Relaxed point defects in BaLaAuS3 (Cmcm)

Each is one defect in a periodic cell, named by the atoms that it adds and removes. Nearby atoms may have rearranged, and its site needn't be the most stable one. Unless it was free, the lattice is the bulk crystal's, which may come from another functional.

Y in place of one Ba atom (Au10Ba9La10S30Y, charge +1), loosely relaxed in r2SCAN+rVV10:
60
Lattice="0 0 10.6868 -10.5149 -6.8263 0 10.5149 -6.8263 0" pbc="T T T"
La -2.123 -6.807 0.008
La 2.123 -6.808 0.008
S -4.19 -4.906 0.65
S 0 -4.905 0.626
S 4.189 -4.905 0.649
S -1.99 -11.63 0.65
S 1.986 -11.63 0.653
Y -0.002 -9.987 1.735
S -1.873 -8.142 2.601
S 1.87 -8.145 2.6
Au 0.002 -6.367 2.634
S -6.354 -7.86 2.67
S 6.354 -7.861 2.668
Au -8.55 -6.193 2.692
Au -4.489 -6.241 2.678
Au 4.495 -6.241 2.677
Au 8.561 -6.187 2.692
Ba -2.091 -3.372 2.705
Ba 2.091 -3.373 2.705
S 0 -1.037 2.694
Ba 4.17 -10.151 2.768
Ba -4.17 -10.149 2.767
S -4.125 -4.956 4.715
S 0 -4.962 4.665
S 4.125 -4.955 4.712
S -2.144 -11.719 4.766
S 2.145 -11.721 4.768
La -2.073 -6.926 5.287
La 2.073 -6.927 5.286
La 0 -13.572 5.357
La -6.328 -6.831 5.366
La 6.329 -6.83 5.363
S -4.217 -8.765 5.965
S 4.219 -8.764 5.963
S -2.086 -1.908 5.989
S 2.088 -1.909 5.991
S 0 -8.804 6.057
Au -0.002 -7.159 7.874
Ba -2.114 -10.285 7.978
Ba 2.113 -10.284 7.977
Au -8.428 -7.314 8.038
Au -4.212 -7.348 8.014
Au 4.203 -7.35 8.013
Au 8.422 -7.314 8.037
S -6.305 -5.772 8.031
S -2.118 -5.807 7.994
S 2.117 -5.807 7.994
S 6.304 -5.773 8.029
Ba -4.192 -3.457 8.006
Ba -0.001 -3.47 7.986
Ba 4.192 -3.46 8.009
S -0.001 -12.592 8.058
S -0.001 -8.764 10.022
S -4.23 -8.72 10.078
S 4.23 -8.721 10.077
S -2.114 -1.929 10.066
S 2.114 -1.929 10.067
La -6.332 -6.819 10.681
La 6.331 -6.82 10.679
La -0.001 -0.082 10.681

Y in place of one Ba atom (Au10Ba9La10S30Y, charge -1), loosely relaxed in r2SCAN+rVV10:
60
Lattice="0 0 10.6868 -10.5149 -6.8263 0 10.5149 -6.8263 0" pbc="T T T"
La -6.267 -6.832 0.03
La -2.207 -6.875 0.273
S -4.312 -4.79 0.462
S -1.943 -11.662 0.586
S 2.082 -11.709 0.572
S -0.036 -4.916 0.689
S 4.195 -4.871 0.652
Y 0.162 -10.088 1.621
S 2.069 -8.113 2.561
Au 0.082 -6.445 2.647
Ba 4.263 -10.25 2.73
S -6.495 -7.809 2.687
S 6.344 -7.848 2.654
Au -3.963 -6.446 2.706
Au 4.401 -6.264 2.664
Au -8.561 -6.229 2.669
Au 8.545 -6.055 2.692
Ba -2.176 -3.442 2.709
Ba 2.056 -3.352 2.733
S -0.084 -1.043 2.682
Ba -4.139 -9.993 2.761
S -1.449 -8.493 2.817
S 2.076 -11.677 4.716
S -0.037 -4.958 4.652
S 4.121 -4.943 4.703
S -2.208 -11.751 4.823
S -4.288 -4.794 4.928
La -2.195 -6.885 5.165
La -0.027 -13.567 5.341
La 2.05 -6.928 5.282
La -6.333 -6.766 5.335
La 6.285 -6.847 5.347
S -4.274 -8.759 5.986
S 4.166 -8.746 5.99
S -2.1 -1.892 5.984
S 2.051 -1.899 5.965
S -0.017 -8.77 6.08
Au -0.013 -7.09 7.843
S -0.014 -12.583 8.047
Ba 2.105 -10.274 7.976
Ba -2.112 -10.237 7.965
Au -8.45 -7.32 8.023
Au -4.175 -7.323 8.033
Au 4.205 -7.291 7.999
Au 8.372 -7.312 8.029
S -6.351 -5.814 8.04
S 2.102 -5.744 7.973
S 6.3 -5.739 8.021
Ba -4.227 -3.514 8.04
Ba -0.053 -3.472 7.955
Ba 4.18 -3.424 7.974
S -2.133 -5.837 8.105
S 0.021 -8.743 10.009
S 2.108 -1.964 10.042
S -4.227 -8.79 10.073
S 4.207 -8.661 10.05
S -2.128 -1.91 10.059
La 2.113 -6.759 10.675
La 6.318 -6.787 10.684
La 0.012 -0.125 10.662

Y in place of one Ba atom (Au10Ba9La10S30Y, atomic moments summing to 0.6 μB), loosely relaxed in r2SCAN+rVV10:
60
Lattice="0 0 10.6868 -10.5149 -6.8263 0 10.5149 -6.8263 0" pbc="T T T"
La -6.306 -6.835 0.011
La 6.318 -6.809 0
La -2.182 -6.843 0.173
S 2.041 -11.684 0.608
S -1.964 -11.65 0.59
S -4.283 -4.835 0.57
S -0.031 -4.907 0.662
S 4.188 -4.887 0.652
Y 0.098 -10.054 1.669
S 1.971 -8.127 2.578
Au 0.046 -6.396 2.646
Ba 4.212 -10.2 2.739
S -1.622 -8.358 2.712
S 6.34 -7.855 2.662
S -6.404 -7.808 2.681
Au -4.138 -6.33 2.684
Au 4.445 -6.253 2.671
Au -8.519 -6.241 2.68
Au 8.634 -6.032 2.693
Ba -2.132 -3.388 2.704
Ba 2.076 -3.348 2.724
S -0.048 -1.029 2.686
Ba -4.161 -10.077 2.764
S 2.099 -11.697 4.733
S -0.027 -4.958 4.662
S 4.115 -4.955 4.712
S -2.189 -11.746 4.816
S -4.233 -4.866 4.795
La -2.147 -6.895 5.221
La 2.054 -6.936 5.285
La -6.34 -6.791 5.349
La -0.012 -13.573 5.352
La 6.297 -6.853 5.353
S -4.252 -8.756 5.976
S 4.186 -8.768 5.984
S -2.098 -1.908 5.986
S 2.066 -1.905 5.977
S -0.026 -8.781 6.058
Au -0.01 -7.133 7.863
Ba -2.112 -10.261 7.969
Ba 2.102 -10.278 7.977
Au -8.428 -7.313 8.029
Au -4.191 -7.33 8.029
Au 4.21 -7.32 8.008
Au 8.392 -7.322 8.031
S -6.328 -5.786 8.037
S 2.104 -5.779 7.982
S 6.3 -5.761 8.025
Ba -4.21 -3.486 8.032
Ba -0.032 -3.479 7.97
Ba 4.182 -3.447 7.983
S -0.008 -12.593 8.05
S -2.135 -5.828 8.061
S 0.007 -8.748 10.015
S 2.108 -1.955 10.047
S -4.233 -8.762 10.074
S 4.212 -8.695 10.064
S -2.125 -1.921 10.066
La 2.111 -6.778 10.686
La 0.009 -0.112 10.665

Y in place of one Ba atom (Au10Ba9La10S30Y, charge +1), loosely relaxed in HSE06:
60
Lattice="0 0 10.6868 -10.5149 -6.8263 0 10.5149 -6.8263 0" pbc="T T T"
La -2.138 -6.794 0.013
La 2.138 -6.795 0.012
S 0 -4.929 0.645
S -1.993 -11.636 0.653
S 1.99 -11.637 0.656
S -4.189 -4.92 0.661
S 4.189 -4.921 0.66
Y -0.002 -9.963 1.677
S -1.878 -8.151 2.594
S 1.876 -8.152 2.593
Au 0.002 -6.395 2.64
S -6.356 -7.872 2.666
S 6.356 -7.873 2.665
Au -4.499 -6.258 2.677
Au 4.504 -6.259 2.676
Au -8.588 -6.168 2.7
Au 8.602 -6.159 2.699
Ba -2.088 -3.38 2.717
Ba 2.088 -3.381 2.715
S 0 -1.032 2.691
Ba -4.165 -10.155 2.789
Ba 4.166 -10.154 2.79
S -4.112 -4.981 4.709
S 0 -4.994 4.666
S 4.113 -4.981 4.707
S -2.169 -11.746 4.787
S 2.169 -11.747 4.787
La -2.073 -6.937 5.297
La 2.073 -6.937 5.297
La 0 -13.569 5.357
La -6.321 -6.844 5.361
La 6.321 -6.844 5.36
S -4.209 -8.763 5.98
S 4.21 -8.762 5.978
S -2.08 -1.894 5.994
S 2.081 -1.895 5.995
S 0 -8.79 6.079
Au -0.003 -7.148 7.895
Ba -2.123 -10.299 7.963
Ba 2.122 -10.297 7.961
Au -8.43 -7.292 8.031
Au -4.209 -7.324 8.009
Au 4.2 -7.324 8.009
Au 8.422 -7.292 8.031
S -6.298 -5.771 8.026
S -2.115 -5.798 7.993
S 2.114 -5.798 7.993
S 6.297 -5.772 8.025
Ba -0.002 -3.459 7.97
Ba 4.187 -3.453 7.998
Ba -4.186 -3.45 7.997
S -0.001 -12.583 8.05
S 0 -8.737 10.011
S -4.234 -8.707 10.062
S 4.234 -8.707 10.061
S -2.109 -1.909 10.051
S 2.109 -1.909 10.051
La -6.323 -6.828 10.679
La 6.323 -6.83 10.678
La -0.001 -0.066 10.681

Y in place of one Ba atom (Au10Ba9La10S30Y, atomic moments summing to 0.5 μB), loosely relaxed in HSE06:
60
Lattice="0 0 10.6868 -10.5149 -6.8263 0 10.5149 -6.8263 0" pbc="T T T"
La -6.305 -6.839 0.01
La 2.118 -6.778 0.005
La -2.189 -6.851 0.172
S 2.033 -11.687 0.618
S -1.958 -11.643 0.59
S -4.283 -4.87 0.588
S -0.031 -4.948 0.676
S 4.185 -4.903 0.657
Y 0.096 -10.007 1.617
S 1.98 -8.133 2.569
Ba 4.207 -10.213 2.747
S -1.643 -8.357 2.7
S 6.335 -7.87 2.658
S -6.385 -7.813 2.675
Au 0.049 -6.431 2.651
Au -4.147 -6.325 2.685
Au 4.469 -6.256 2.671
Au -8.511 -6.246 2.683
Au 8.671 -5.999 2.698
Ba -2.128 -3.41 2.705
Ba 2.086 -3.353 2.728
S -0.042 -1.023 2.686
Ba -4.154 -10.064 2.783
S 2.121 -11.727 4.747
S -0.025 -4.993 4.658
S 4.104 -4.974 4.711
S -2.208 -11.76 4.83
S -4.231 -4.893 4.78
La -2.151 -6.907 5.223
La 2.05 -6.942 5.296
La -6.341 -6.799 5.343
La -0.015 -13.568 5.351
La 6.291 -6.859 5.351
S 4.174 -8.756 5.997
S -4.252 -8.75 5.979
S -2.095 -1.893 5.992
S 2.064 -1.89 5.98
S -0.034 -8.764 6.081
Au -0.011 -7.123 7.884
S -0.01 -12.588 8.044
Ba -2.123 -10.272 7.964
Ba 2.103 -10.294 7.976
Au -8.43 -7.293 8.023
Au -4.192 -7.315 8.022
Au 4.211 -7.298 8.006
Au 8.392 -7.298 8.027
S -6.326 -5.786 8.034
S 2.103 -5.776 7.985
S 6.297 -5.753 8.022
Ba -4.21 -3.497 8.031
Ba -0.028 -3.478 7.956
Ba 4.178 -3.436 7.976
S -2.134 -5.826 8.061
S 0.004 -8.742 10.023
S 2.108 -1.929 10.034
S -4.241 -8.745 10.062
S 4.215 -8.679 10.053
S -2.128 -1.897 10.055
La 6.305 -6.81 10.685
La 0.005 -0.09 10.667

Y in place of one Ba atom (Au10Ba9La10S30Y, charge -1), loosely relaxed in HSE06:
60
Lattice="0 0 10.6868 -10.5149 -6.8263 0 10.5149 -6.8263 0" pbc="T T T"
La -6.27 -6.833 0.025
La -2.212 -6.882 0.283
S -4.32 -4.813 0.47
S -1.933 -11.656 0.584
S 2.074 -11.718 0.584
S -0.037 -4.959 0.708
S 4.191 -4.892 0.655
Y 0.164 -10.047 1.576
S 2.072 -8.119 2.554
Ba 4.257 -10.249 2.734
S 6.341 -7.862 2.652
S -6.475 -7.809 2.68
Au 0.083 -6.48 2.654
Au -3.982 -6.419 2.702
Au 4.423 -6.272 2.665
Au -8.555 -6.24 2.673
Au 8.576 -6.025 2.695
Ba -2.175 -3.466 2.707
Ba 2.067 -3.356 2.738
S -0.08 -1.037 2.682
Ba -4.13 -9.96 2.777
S -1.454 -8.499 2.812
S -0.033 -4.996 4.644
S 2.098 -11.708 4.728
S 4.105 -4.97 4.705
S -2.223 -11.763 4.835
S -4.288 -4.813 4.912
La -2.196 -6.894 5.156
La -0.029 -13.562 5.339
La 2.049 -6.94 5.293
La 6.281 -6.853 5.345
La -6.335 -6.766 5.33
S -4.272 -8.748 5.981
S 4.157 -8.739 6.005
S -2.095 -1.878 5.991
S 2.051 -1.885 5.967
S -0.03 -8.754 6.094
Au -0.017 -7.082 7.861
Ba -0.052 -3.474 7.941
S -0.012 -12.576 8.04
Ba 2.108 -10.283 7.979
Ba -2.12 -10.245 7.962
Au -8.452 -7.299 8.015
Au -4.174 -7.312 8.026
Au 4.207 -7.27 8.001
Au 8.373 -7.289 8.024
S -6.346 -5.813 8.037
S 2.099 -5.743 7.976
S 6.298 -5.732 8.019
Ba -4.228 -3.537 8.04
Ba 4.177 -3.42 7.97
S -2.135 -5.834 8.11
S 0.018 -8.737 10.016
S 4.208 -8.65 10.044
S -2.128 -1.887 10.047
S 2.105 -1.94 10.028
S -4.233 -8.769 10.068
La 2.121 -6.761 10.681
La 6.307 -6.794 10.684
La 0.007 -0.108 10.663

K in place of one Ba atom (Au10Ba9KLa10S30, charge -1), relaxed in r2SCAN+rVV10:
60
Lattice="0 0 10.6868 -10.5149 -6.8263 0 10.5149 -6.8263 0" pbc="T T T"
La 0.004 -13.617 0.02
La -6.299 -6.833 0.005
La -2.089 -6.824 0.006
La 2.095 -6.825 0.005
La 6.303 -6.834 0.004
S -2.131 -11.77 0.606
S 2.14 -11.764 0.605
S -4.212 -4.903 0.643
S 0.005 -4.883 0.628
S 4.216 -4.902 0.642
Ba -4.129 -10.201 2.666
K 0.001 -10.225 2.677
Ba 4.136 -10.203 2.668
S -6.283 -7.9 2.67
S -2.071 -7.867 2.671
S 2.077 -7.869 2.67
S 6.287 -7.902 2.67
Au -4.154 -6.367 2.671
Au 4.156 -6.364 2.669
Au -8.411 -6.317 2.67
Au 0 -6.302 2.67
Au 8.39 -6.321 2.67
Ba -2.117 -3.363 2.666
Ba 2.121 -3.361 2.669
S 0.004 -1.054 2.669
S -2.132 -11.77 4.735
S 2.142 -11.763 4.734
S -4.211 -4.902 4.698
S 0.001 -4.881 4.712
S 4.218 -4.899 4.694
La 0.007 -13.619 5.32
La -6.301 -6.834 5.333
La -2.089 -6.824 5.332
La 2.098 -6.822 5.333
La 6.299 -6.832 5.333
S -4.181 -8.753 5.988
S 4.189 -8.755 5.988
S 0.004 -8.732 5.994
S -2.099 -1.92 5.977
S 2.104 -1.92 5.977
S 0.002 -12.602 8.014
Ba -2.096 -10.286 8.015
Ba 2.104 -10.285 8.012
Au -8.411 -7.315 8.013
Au -4.193 -7.294 8.011
Au -0.001 -7.295 8.012
Au 4.193 -7.295 8.012
Au 8.409 -7.316 8.012
S -6.299 -5.78 8.012
S 6.303 -5.779 8.011
S -2.102 -5.746 8.01
S 2.108 -5.748 8.013
Ba -4.216 -3.455 8.016
Ba 4.213 -3.452 8.015
Ba 0.009 -3.439 8.015
S -4.183 -8.752 10.035
S 4.187 -8.753 10.037
S 0.005 -8.729 10.03
S -2.096 -1.919 10.047
S 2.103 -1.917 10.051

K in place of one Ba atom (Au10Ba9KLa10S30, charge +1), relaxed in r2SCAN+rVV10:
60
Lattice="0 0 10.6868 -10.5149 -6.8263 0 10.5149 -6.8263 0" pbc="T T T"
La 0.004 -13.643 0.03
La -2.096 -6.78 0.007
La 2.11 -6.781 0.004
S -2.126 -11.793 0.615
S 2.134 -11.792 0.615
S -4.237 -4.891 0.619
S 0.006 -4.88 0.622
S 4.246 -4.892 0.619
K 0.002 -9.989 2.063
Ba -4.158 -10.154 2.529
Ba 4.162 -10.153 2.532
Ba -2.117 -3.391 2.634
Ba 2.126 -3.392 2.632
S 0.005 -1.131 2.639
S -6.412 -7.774 2.67
S -2.104 -7.834 2.67
S 2.11 -7.832 2.668
S 6.421 -7.773 2.671
Au -4.112 -6.327 2.679
Au 0.004 -6.297 2.684
Au 4.12 -6.327 2.678
Au -8.359 -6.293 2.985
Au 8.366 -6.292 2.984
S -1.087 -11.58 4.498
S 1.09 -11.581 4.495
S -4.329 -4.907 4.695
S 0.004 -4.851 4.701
S 4.335 -4.906 4.694
La -2.074 -6.793 5.333
La 2.081 -6.791 5.331
La -6.203 -6.97 5.386
La 6.208 -6.968 5.386
La 0.002 -0.468 5.432
S -4.151 -8.799 5.983
S 4.157 -8.799 5.98
S 0.005 -8.678 6.028
S -2.223 -2.07 6.041
S 2.228 -2.071 6.043
S 0.003 -12.69 7.965
Au -8.408 -7.335 7.985
Au -4.179 -7.33 8.012
Au 4.18 -7.333 8.01
Au 8.412 -7.334 7.985
Au 0 -7.229 7.992
S -6.332 -5.79 7.959
S -2.133 -5.753 8.012
S 2.14 -5.753 8.011
S 6.338 -5.79 7.96
Ba -2.041 -10.28 8.138
Ba 2.047 -10.281 8.139
Ba -4.241 -3.481 8.119
Ba 4.248 -3.485 8.121
Ba 0.001 -3.504 8.203
S 0.006 -8.661 10.007
S -4.183 -8.725 10.077
S 4.193 -8.727 10.077
S -2.111 -1.906 10.076
S 2.118 -1.906 10.076
La -6.329 -6.805 10.659
La 6.337 -6.806 10.658
